Relaxed surfaces of GdBaB3C3 (Cmce)

Miller indices refer to the conventional cell with roughly a = 31.3 Å, b = 5.4 Å, c = 5.4 Å. A slab's termination, or an adsorbate's site, needn't be the most stable one. Unless it was free, the lattice is the bulk crystal's, which may come from another functional.

A (100) slab (24 B, 8 Ba, 24 C and 8 Gd atoms), relaxed in r2SCAN:
64
Lattice="5.3748 0 0 0 10.7516 0 0 0 27.4369" pbc="T T F"
Ba 2.69 -0.001 7.904
Ba 0.003 2.689 7.904
Ba 2.69 5.375 7.904
Ba 0.003 8.064 7.904
B 0.739 0.74 10.083
C 4.508 0.867 10.1
C 1.82 1.821 10.1
B 3.427 1.948 10.083
B 1.947 3.428 10.084
C 3.553 3.554 10.098
C 0.866 4.51 10.098
B 4.634 4.636 10.084
B 0.739 6.116 10.083
C 4.508 6.242 10.1
C 1.82 7.197 10.1
B 3.427 7.323 10.083
B 1.947 8.804 10.084
C 3.553 8.93 10.098
C 0.866 9.886 10.098
B 4.634 10.011 10.084
Gd 2.686 0.001 11.87
Gd 5.374 2.687 11.87
Gd 2.686 5.377 11.87
Gd 5.374 8.062 11.87
B 0.738 0.737 13.718
C 4.507 0.868 13.718
C 1.819 1.82 13.718
B 3.426 1.951 13.718
B 1.95 3.426 13.718
C 3.557 3.557 13.718
C 0.87 4.507 13.718
B 4.637 4.638 13.718
B 0.738 6.113 13.718
C 4.507 6.244 13.718
C 1.819 7.195 13.718
B 3.426 7.327 13.718
B 1.95 8.801 13.718
C 3.557 8.933 13.718
C 0.87 9.882 13.718
B 4.637 10.014 13.718
Gd 2.686 0.001 15.567
Gd 5.374 2.687 15.567
Gd 2.686 5.377 15.567
Gd 5.374 8.062 15.567
C 4.508 0.867 17.336
C 1.82 1.821 17.336
C 3.553 3.554 17.339
C 0.866 4.51 17.339
C 4.508 6.242 17.336
C 1.82 7.197 17.336
C 3.553 8.93 17.339
C 0.866 9.886 17.339
B 0.739 0.74 17.354
B 3.427 1.948 17.354
B 1.947 3.428 17.353
B 4.634 4.636 17.353
B 0.739 6.116 17.354
B 3.427 7.323 17.354
B 1.947 8.804 17.353
B 4.634 10.011 17.353
Ba 2.69 -0.001 19.533
Ba 0.003 2.689 19.533
Ba 2.69 5.375 19.533
Ba 0.003 8.064 19.533

A (510) slab (72 B, 24 Ba, 72 C and 24 Gd atoms, net moment 1.2 μB), relaxed in r2SCAN:
192
Lattice="10.7516 0 0 -5.3758 20.8207 0 0 0 27.5703" pbc="T T F"
Ba 2.708 4.649 7.666
Ba 8.069 4.648 7.669
C -1.862 7.354 8.133
C 3.513 7.355 8.136
B 2.101 7.289 8.153
B 7.477 7.291 8.153
B 0.578 11.64 8.598
B 5.953 11.637 8.597
C -0.831 11.661 8.598
C 4.545 11.661 8.597
Ba -0.175 18.139 8.612
Ba 5.2 18.149 8.627
C 0.868 6.75 8.724
C 6.244 6.753 8.725
Gd -0.113 9.159 8.722
Gd 5.261 9.158 8.723
B -0.716 6.587 8.781
B 4.66 6.588 8.783
C -1.877 15.99 8.831
C 3.498 15.989 8.836
B -3.284 16.017 8.89
B 2.092 16.015 8.892
C 1.807 11.123 9.192
C 7.182 11.125 9.194
Gd -2.593 13.57 9.16
Gd 2.781 13.566 9.158
B -1.993 10.993 9.286
B 3.382 10.995 9.287
C 0.857 15.526 9.483
C 6.234 15.524 9.48
B -0.707 15.43 9.598
B 4.671 15.428 9.597
Ba 0.021 2.617 9.812
Ba 5.4 2.616 9.81
C -0.839 5.476 9.94
C 4.538 5.477 9.941
B 0.753 5.567 9.863
B 6.129 5.569 9.865
B 1.924 10.059 10.403
B 7.3 10.062 10.405
C -1.86 9.961 10.51
C 3.516 9.96 10.51
C 1.848 4.815 10.617
C 7.224 4.817 10.619
Gd 2.711 7.341 10.63
Gd 8.088 7.341 10.629
B 3.448 4.716 10.701
B 8.824 4.715 10.7
B 0.752 14.513 10.764
B 6.129 14.512 10.763
C -0.842 14.43 10.868
C 4.534 14.426 10.867
Gd -0.027 11.892 11.13
Gd 5.35 11.893 11.128
C 0.829 9.326 11.165
C 6.205 9.325 11.164
B -0.766 9.235 11.294
B 4.609 9.235 11.294
C -3.532 13.797 11.568
C 1.843 13.795 11.566
Ba -2.686 16.744 11.561
Ba 2.686 16.736 11.565
B -1.934 13.736 11.704
B 3.442 13.735 11.704
Ba 2.699 0.777 11.826
Ba 8.079 0.772 11.834
B 1.962 3.722 11.815
B 7.337 3.721 11.816
C 3.567 3.65 11.919
C 8.942 3.648 11.917
B 0.731 8.25 12.364
B 6.107 8.249 12.363
Gd 0.002 5.564 12.521
Gd 5.38 5.563 12.519
C -0.862 8.155 12.478
C 4.514 8.154 12.478
C 0.879 3.015 12.636
C 6.255 3.013 12.637
B -0.731 2.914 12.717
B 4.645 2.911 12.716
B 1.951 12.75 12.818
B 7.328 12.749 12.817
C -1.823 12.661 12.913
C 3.552 12.663 12.915
Gd 2.683 10.136 13.117
Gd 8.059 10.134 13.114
C 1.824 7.544 13.156
C 7.199 7.545 13.156
B 3.432 7.44 13.268
B 8.808 7.442 13.27
C 0.868 12.034 13.638
C 6.245 12.034 13.637
Ba 0.009 14.896 13.686
Ba 5.389 14.895 13.682
B 0.753 1.928 13.823
B 6.129 1.929 13.825
B -0.745 11.965 13.752
B 4.631 11.966 13.752
C 4.516 1.854 13.935
C 9.892 1.857 13.936
Ba -0.001 19.817 13.889
Ba 5.373 19.824 13.881
B 1.952 6.449 14.305
B 7.328 6.45 14.305
C 3.562 6.346 14.419
C 8.937 6.347 14.419
Gd 2.704 3.758 14.457
Gd 8.081 3.759 14.46
C 1.832 1.231 14.661
C 7.208 1.23 14.661
B 3.432 1.14 14.754
B 8.809 1.143 14.757
C -0.871 10.878 14.938
C 4.505 10.879 14.938
B 0.74 10.977 14.856
B 6.116 10.979 14.857
C 0.871 5.736 15.097
C 6.247 5.737 15.098
Gd 0.003 8.326 15.054
Gd 5.378 8.329 15.057
B -0.722 5.64 15.21
B 4.653 5.641 15.212
C 1.818 10.24 15.654
C 7.194 10.239 15.653
Ba -2.695 13.114 15.742
Ba 2.677 13.112 15.743
B -1.953 10.168 15.757
B 3.423 10.169 15.757
B 1.94 0.155 15.869
B 7.317 0.153 15.869
C 3.539 0.093 16.005
C 8.916 0.093 16.005
Ba -2.681 17.964 16.013
Ba 2.699 17.952 16.015
B 0.776 4.659 16.284
B 6.152 4.658 16.283
Gd 0.033 2.001 16.445
Gd 5.409 2 16.445
C -0.82 4.566 16.413
C 4.556 4.565 16.412
C -4.526 20.28 16.704
C 0.849 20.28 16.704
B -0.745 20.197 16.809
B 4.632 20.193 16.805
Gd 2.676 6.552 16.943
Gd 8.053 6.552 16.943
B 1.936 9.177 16.873
B 7.312 9.177 16.872
C -1.839 9.076 16.957
C 3.537 9.074 16.955
C 1.87 3.931 17.065
C 7.246 3.929 17.063
B 3.46 3.83 17.171
B 8.837 3.829 17.17
C 0.848 8.416 17.634
C 6.223 8.416 17.633
B -0.744 8.329 17.715
B 4.632 8.326 17.712
Ba -0.022 11.276 17.756
Ba 5.358 11.276 17.765
B -4.662 19.281 17.976
B 0.713 19.279 17.972
C -0.851 19.186 18.093
C 4.526 19.181 18.089
B 2.002 2.896 18.287
B 7.378 2.894 18.286
Gd 2.6 0.322 18.412
Gd 7.974 0.322 18.411
C 3.577 2.765 18.381
C 8.953 2.765 18.381
C -3.492 18.722 18.745
B -2.086 18.698 18.686
C 1.884 18.722 18.743
B 3.29 18.699 18.683
B 0.726 7.306 18.793
B 6.101 7.304 18.791
Gd 0.126 4.734 18.854
Gd 5.502 4.734 18.852
C -0.857 7.145 18.855
C 4.518 7.142 18.851
C 0.839 2.23 18.977
C 6.215 2.229 18.976
B -0.569 2.255 18.978
B 4.807 2.256 18.979
Ba 0.187 16.578 18.978
Ba 5.554 16.575 18.97
C 1.872 6.537 19.44
C 7.248 6.536 19.437
B 3.285 6.602 19.42
B 8.661 6.603 19.421
Ba 2.683 9.244 19.906
Ba 8.045 9.242 19.911

A (021) slab (72 B, 24 Ba, 72 C and 24 Gd atoms, net moment 0.4 μB), relaxed in r2SCAN:
192
Lattice="12.0202 0 0 -6.0101 15.9045 0 0 0 30.2248" pbc="T T F"
Ba -1.869 5.227 7.422
Gd 8.216 1.778 8.118
B 4.651 12.32 8.439
Ba -0.871 10.502 8.523
B -4.493 12.278 8.509
B 1.48 0.11 8.622
B 1.477 3.647 8.589
Ba 5.122 5.407 8.578
C 6.082 12.253 8.624
B 10.745 0.954 8.718
B 10.763 2.67 8.733
C 0.028 3.609 8.732
C 0.055 0.12 8.803
C 2.841 3.679 9.047
C -3.18 12.312 9.036
C 2.847 0.036 9.083
C 0.729 12.488 9.143
C 6.748 0.248 9.204
Gd 4.782 1.804 9.239
C 6.801 3.337 9.181
Gd -1.054 14.139 9.177
C 3.594 12.314 9.41
C 9.649 3.561 9.518
C 9.642 0.142 9.556
B 2.115 12.373 9.848
B 8.167 0.049 9.99
B 8.166 3.581 9.986
B -0.887 3.85 10.091
B 5.154 12.26 10.066
B 5.134 15.799 10.111
Ba 7.27 10.008 10.164
Ba 1.213 5.916 10.251
Gd -4.801 14.11 10.328
Gd 1.139 1.912 10.411
B 3.299 3.707 10.529
B -2.678 12.301 10.495
B 3.281 -0.001 10.559
B 0.231 12.353 10.627
B 6.237 0.066 10.676
B 6.236 3.576 10.656
C 4.779 3.608 11.135
C -1.22 12.368 11.129
C 4.774 0.008 11.163
Ba 3.543 10.103 11.262
Ba 9.556 5.871 11.415
C 1.625 12.314 11.436
Gd 3.605 14.113 11.44
Gd 9.71 1.897 11.504
C 7.604 3.678 11.498
C 5.635 12.233 11.495
C 1.6 15.864 11.503
C 11.634 0.01 11.576
C -0.382 3.765 11.566
C 2.456 3.705 11.909
C -3.544 12.268 11.858
C -3.569 15.89 11.934
B 7.019 12.233 12.324
B 1.001 3.755 12.392
B -5.02 15.894 12.405
B 3.936 -0.001 12.526
B 3.94 3.649 12.521
B -2.068 12.306 12.496
Ba 5.945 5.835 12.64
Ba -0.06 10.109 12.597
Gd 0.019 14.061 12.728
Gd 6.034 1.876 12.757
B 8.107 0.005 12.936
B 8.1 3.694 12.945
B 2.098 12.259 12.881
B 5.015 12.241 12.994
B 11.031 -0.001 13.057
B -0.989 3.736 13.064
C 3.576 12.263 13.492
C 3.578 15.903 13.534
C 9.587 3.685 13.558
C 6.401 12.254 13.822
Gd 2.397 1.886 13.93
C 0.394 3.702 13.895
Ba -3.576 10.077 13.898
C -1.588 12.295 13.943
Gd -3.607 14.039 13.913
C -5.624 15.896 13.889
C 4.426 0.005 13.961
C 4.424 3.635 13.969
Ba 2.43 5.855 13.969
C 7.259 0.011 14.311
C 7.265 3.651 14.322
C 1.251 12.27 14.268
B 5.809 0.003 14.788
B 5.808 3.657 14.796
B -0.202 12.261 14.759
B 8.754 0.008 14.901
B 8.758 3.673 14.946
B 2.742 12.23 14.878
Ba 4.812 10.035 15.048
Gd 10.83 1.888 15.129
Gd 4.807 14.02 15.102
Ba -1.205 5.872 15.187
B 6.877 12.228 15.282
B -5.139 15.901 15.327
B 3.816 0.005 15.44
B 0.872 3.681 15.351
B -2.194 12.251 15.432
B 3.815 3.651 15.469
C -3.651 12.257 15.905
C -3.645 15.899 15.917
C 2.364 3.637 15.96
C 5.198 0.002 16.267
C 9.239 0.015 16.339
Gd 7.222 1.867 16.311
C 5.201 3.619 16.285
Ba 7.199 5.83 16.317
Ba 1.181 10.054 16.261
C 3.219 12.216 16.335
C -0.81 12.272 16.259
Gd 1.216 14.028 16.294
C 9.234 3.648 16.405
C 0.036 0.007 16.694
C 0.038 3.648 16.737
C 6.047 12.22 16.671
B 10.614 0.009 17.172
B 10.619 3.665 17.234
B 4.602 12.177 17.166
B 1.518 0 17.292
B 1.516 3.648 17.348
B -4.488 12.216 17.284
Gd 3.597 1.85 17.502
Gd -2.42 14.034 17.472
Ba 3.673 5.805 17.634
Ba -2.335 10.071 17.596
B 5.688 0.007 17.703
B 5.682 3.608 17.731
B -0.327 12.258 17.707
B 8.634 0.016 17.823
B 2.612 12.159 17.837
B 8.615 3.674 17.902
C 7.182 0.02 18.294
C 1.157 12.209 18.319
C 7.158 3.643 18.367
C 2.014 0.043 18.725
C 9.998 3.677 18.732
C 3.996 12.146 18.663
C -3.994 12.236 18.731
Gd 5.923 14.013 18.725
C 4 15.901 18.652
Gd 0.01 1.799 18.787
C 1.988 3.593 18.792
Ba 6.077 10.044 18.823
Ba 0.076 5.809 18.968
C 4.849 -0.001 19.065
C 4.833 3.546 19.099
C -1.167 12.303 19.093
B 3.382 3.561 19.602
B -2.623 12.335 19.572
B -2.623 15.844 19.553
B 6.342 0.011 19.67
B 6.292 3.616 19.731
B 0.312 12.208 19.699
Gd 2.472 14.004 19.814
Gd 8.414 1.8 19.898
Ba 2.4 9.995 19.985
B 10.5 0.118 20.118
Ba 8.364 5.9 20.053
B 4.499 12.066 20.14
B 10.48 3.655 20.161
B -4.556 12.336 20.243
B -4.554 15.858 20.237
B 1.498 3.536 20.38
C 5.982 12.346 20.718
C 5.99 15.774 20.673
C 0.019 3.602 20.816
C -3.188 12.575 21.046
Gd -1.167 14.111 20.993
C -3.134 15.661 21.023
Gd 4.667 1.774 21.051
C 2.882 3.427 21.087
C 0.766 15.879 21.145
C 6.795 3.6 21.189
C 0.767 12.238 21.183
C 3.557 15.796 21.423
C 3.579 12.313 21.496
B 4.867 13.249 21.491
B 4.888 14.962 21.51
C 9.552 3.658 21.604
B 2.13 12.273 21.641
B 2.132 15.803 21.606
B 8.108 3.632 21.716
Ba 4.499 5.409 21.709
Ba -1.505 10.513 21.654
B -1.038 3.595 21.789
Gd -4.606 14.132 22.112
Ba 5.431 10.729 22.865

A (421) slab (72 B, 24 Ba, 72 C and 24 Gd atoms, net moment 0.6 μB), relaxed in r2SCAN with the first 112 atoms held:
192
Lattice="12.0202 0 0 -3.6068 16.6152 0 0 0 32.1437" pbc="T T F"
B 2.074 13.424 12.091
C 0.042 0.569 12.154
B 5.021 13.39 12.203
Ba 7.216 2.788 12.42
C 1.243 9.563 12.361
Gd 0.001 15.257 12.422
Ba 4.808 7.221 12.502
Gd 8.415 11.366 12.502
B 10.612 0.445 12.621
B 1.535 0.409 12.739
C 3.57 13.25 12.666
B -0.207 9.407 12.819
B 2.737 9.372 12.937
C 6.4 13.148 13.004
B 5.68 0.289 13.138
C -1.59 13.127 13.073
B 8.624 0.253 13.255
B 6.882 9.251 13.335
C 1.239 13.025 13.41
B 9.826 9.216 13.453
Ba 3.606 2.44 13.568
Gd 8.415 14.909 13.573
C 7.174 0.096 13.713
Ba 1.206 6.873 13.654
Gd 4.809 11.018 13.652
C 8.375 9.093 13.921
B -0.211 12.885 13.873
B 2.735 12.851 13.985
C 6.398 16.612 14.046
C -1.588 16.588 14.122
C -0.814 8.991 14.253
C 3.221 8.969 14.33
B 6.883 12.728 14.392
B -2.191 12.694 14.504
C 1.243 16.488 14.455
Ba 0.005 2.092 14.72
C 6.052 8.867 14.662
Gd 4.809 14.561 14.723
Ba 9.616 6.525 14.803
Gd 1.204 10.67 14.803
B -0.207 16.365 14.922
C 8.379 12.554 14.967
B 2.737 16.328 15.04
B 4.602 8.711 15.12
B 7.545 8.676 15.238
C -0.812 12.452 15.304
C 3.218 12.431 15.374
B 6.882 16.209 15.438
B -0.33 8.555 15.636
B -2.195 16.172 15.556
C 6.047 12.329 15.711
B 2.614 8.52 15.754
Ba 8.415 1.745 15.869
Gd 1.204 14.214 15.874
Ba 6.015 6.177 15.955
Gd 9.618 10.323 15.953
C 8.375 16.016 16.013
C 1.163 8.397 16.222
B 4.597 12.189 16.174
B 7.543 12.155 16.286
C -0.814 15.917 16.346
C 3.221 15.892 16.423
C 3.995 8.295 16.554
C 8.029 8.273 16.631
B -0.329 12.033 16.692
B 2.617 11.999 16.805
C 6.052 15.793 16.756
Ba 4.813 1.397 17.021
C -1.16 8.172 16.963
Gd -2.402 13.866 17.024
Ba 2.405 5.83 17.104
Gd 6.012 9.975 17.104
B 4.602 15.669 17.223
C 1.167 11.859 17.268
B 7.545 15.633 17.341
B 9.41 8.016 17.421
B 0.333 7.981 17.539
C 3.997 11.757 17.605
C 8.027 11.736 17.675
B -0.33 15.513 17.739
B 4.479 7.86 17.937
B 2.614 15.477 17.857
C -1.165 11.634 18.012
B 7.422 7.825 18.055
Ba 1.203 1.049 18.17
Gd 6.012 13.518 18.175
Ba 10.823 5.482 18.256
Gd 2.406 9.627 18.254
C 1.163 15.32 18.314
C 5.972 7.702 18.523
B 9.406 11.494 18.475
B 0.332 11.46 18.587
C 3.995 15.221 18.647
C 8.029 15.196 18.724
C 0.817 7.578 18.932
C 8.803 7.6 18.855
B 4.479 11.337 18.993
B 7.426 11.303 19.106
C -1.16 15.097 19.057
Ba 9.621 0.701 19.322
C 3.649 7.476 19.264
Gd 2.406 13.17 19.325
Ba 7.213 5.134 19.405
Gd -1.2 9.279 19.405
B -2.61 14.974 19.524
C 5.975 11.163 19.569
B 0.333 14.937 19.642
B 2.198 7.32 19.722
B 5.142 7.285 19.84
C 8.805 11.061 19.906
C 0.815 11.04 19.976
B 4.479 14.818 20.04
Ba 9.058 9.388 7.605
Ba 3.925 8.817 8.732
B 0.274 10.549 9.178
C -1.173 10.552 9.34
Gd 7.012 12.361 9.251
C 1.643 10.394 9.611
B -2.467 11.448 9.604
C 5.563 10.676 9.852
C 8.435 10.353 10.101
B -2.461 13.095 10.067
Ba 0.019 7.922 10.155
B 0.284 13.933 10.22
Gd 3.562 12.112 10.302
C -1.142 13.861 10.394
Gd 7.119 15.874 10.392
B 6.951 10.178 10.543
B -2.099 9.933 10.576
C 5.593 13.831 10.738
C 1.651 13.875 10.681
Ba 11.119 2.924 10.798
B 0.978 0.682 10.871
B 2.085 9.948 11.033
C 8.445 13.685 11.107
B 5.013 10.001 11.186
B 3.861 0.891 11.256
Ba 8.377 7.607 11.266
C 2.424 0.803 11.403
Gd -0.065 11.692 11.415
Gd 3.62 15.626 11.352
C 3.564 9.821 11.628
B 6.977 13.535 11.59
C 5.206 0.72 11.737
B -2.078 13.707 11.719
C 9.221 0.555 11.755
C 6.385 9.654 11.947
C -1.59 9.612 12.014
B 9.306 7.153 20.212
B 7.415 14.808 20.178
C 3.646 10.941 20.275
B 0.312 7.137 20.436
Ba 6.07 0.33 20.527
Gd 7.188 8.96 20.527
Gd -1.167 12.801 20.509
C 5.961 14.652 20.639
B 2.197 10.8 20.744
C -1.169 6.976 20.815
B 5.108 10.763 20.884
C 0.799 14.474 21.017
C 8.796 14.565 20.969
Ba 3.354 4.945 21.145
C 5.65 6.857 21.221
C 1.683 6.979 21.161
B 9.314 10.653 21.268
C 3.634 14.375 21.327
B 0.335 10.573 21.494
C 8.389 6.726 21.604
Gd 7.18 12.51 21.604
B 6.951 6.686 21.735
Gd 3.384 8.62 21.686
B 9.819 6.699 21.776
B 2.187 14.252 21.807
Ba -1.095 16.538 21.768
C -1.161 10.466 21.861
B 5.085 14.258 21.952
C 1.743 10.371 22.164
C 5.623 10.365 22.268
B -2.731 14.169 22.341
B 0.308 13.993 22.532
C 8.38 10.256 22.64
Gd 3.386 12.055 22.725
B -2.206 10.187 22.827
B 6.935 10.211 22.784
Ba 7.174 16.328 22.818
C -1.176 13.929 22.945
C 1.687 13.752 23.21
C 5.61 13.873 23.347
C 8.362 13.789 23.737
B -2.227 13.662 23.891
B 6.919 13.738 23.864
Ba 3.322 15.425 24.248
